Relaxed crystal structures

Ni2MnSe3 (P21/m), relaxed in r2SCAN+rVV10:
{"group": "P2_1/m", "cell": {"a": 6.741, "b": 3.603, "c": 9.504, "beta": 101.11}, "sites": [["Ni", "2e", 0.0547, 0.25, 0.4223], ["Ni", "2e", 0.5964, 0.25, 0.0855], ["Mn", "2e", 0.2207, 0.25, 0.7012], ["Se", "2e", 0.5717, 0.25, 0.8338], ["Se", "2e", 0.7273, 0.25, 0.4986], ["Se", "2e", 0.9457, 0.25, 0.1735]]}

Ni2MnGa (I4/mmm), relaxed in r2SCAN+rVV10:
{"group": "I4/mmm", "cell": {"a": 3.862, "c": 6.36}, "sites": [["Ni", "4d", 0, 0.5, 0.25], ["Mn", "2a", 0, 0, 0], ["Ga", "2b", 0, 0, 0.5]]}

Fe3Ni3B2 (P21), relaxed in r2SCAN+rVV10:
{"group": "P2_1", "cell": {"a": 4.434, "b": 5.235, "c": 6.57, "beta": 89.72}, "sites": [["Fe", "2a", 0.0982, 0.0015, 0.19], ["Fe", "2a", 0.0995, 0, 0.8116], ["Fe", "2a", 0.4, 0.3579, 0.3059], ["Ni", "2a", 0.1203, 0.7043, 0.4972], ["Ni", "2a", 0.3828, 0.6546, 0.0031], ["Ni", "2a", 0.4047, 0.365, 0.6837], ["B", "2a", 0.2038, 0.3057, 0.9948], ["B", "2a", 0.3004, 0.0588, 0.506]]}

Ni2MnAl (Fm-3m), relaxed in r2SCAN+rVV10:
{"group": "Fm-3m", "cell": {"a": 5.749}, "sites": [["Ni", "8c", 0.25, 0.25, 0.25], ["Mn", "4a", 0, 0, 0], ["Al", "4b", 0.5, 0.5, 0.5]]}

MnNi3Ge2 (P63/mmc), relaxed in r2SCAN+rVV10:
{"group": "P6_3/mmc", "cell": {"a": 4.001, "c": 10.585}, "sites": [["Mn", "2b", 0, 0, 0.25], ["Ni", "2a", 0, 0, 0], ["Ni", "4f", "1/3", "2/3", 0.1271], ["Ge", "4f", "1/3", "2/3", 0.6055]]}

MnNi3Ge2 (P21/m), relaxed in r2SCAN+rVV10:
{"group": "P2_1/m", "cell": {"a": 5.719, "b": 3.686, "c": 7.058, "beta": 88.61}, "sites": [["Mn", "2e", 0.0383, 0.25, 0.1879], ["Ni", "2e", 0.5375, 0.25, 0.3158], ["Ni", "2e", 0.143, 0.25, 0.5584], ["Ni", "2e", 0.6555, 0.25, 0.9424], ["Ge", "2e", 0.7287, 0.25, 0.6162], ["Ge", "2e", 0.2641, 0.25, 0.8669]]}

MnCoNiSn (F-43m), relaxed in r2SCAN+rVV10:
{"group": "F-43m", "cell": {"a": 6.014}, "sites": [["Mn", "4a", 0, 0, 0], ["Co", "4c", 0.25, 0.25, 0.25], ["Ni", "4d", 0.75, 0.75, 0.75], ["Sn", "4b", 0.5, 0.5, 0.5]]}

Ni2MnGa (Fm-3m), relaxed in r2SCAN+rVV10:
{"group": "Fm-3m", "cell": {"a": 5.747}, "sites": [["Ni", "8c", 0.25, 0.25, 0.25], ["Mn", "4a", 0, 0, 0], ["Ga", "4b", 0.5, 0.5, 0.5]]}
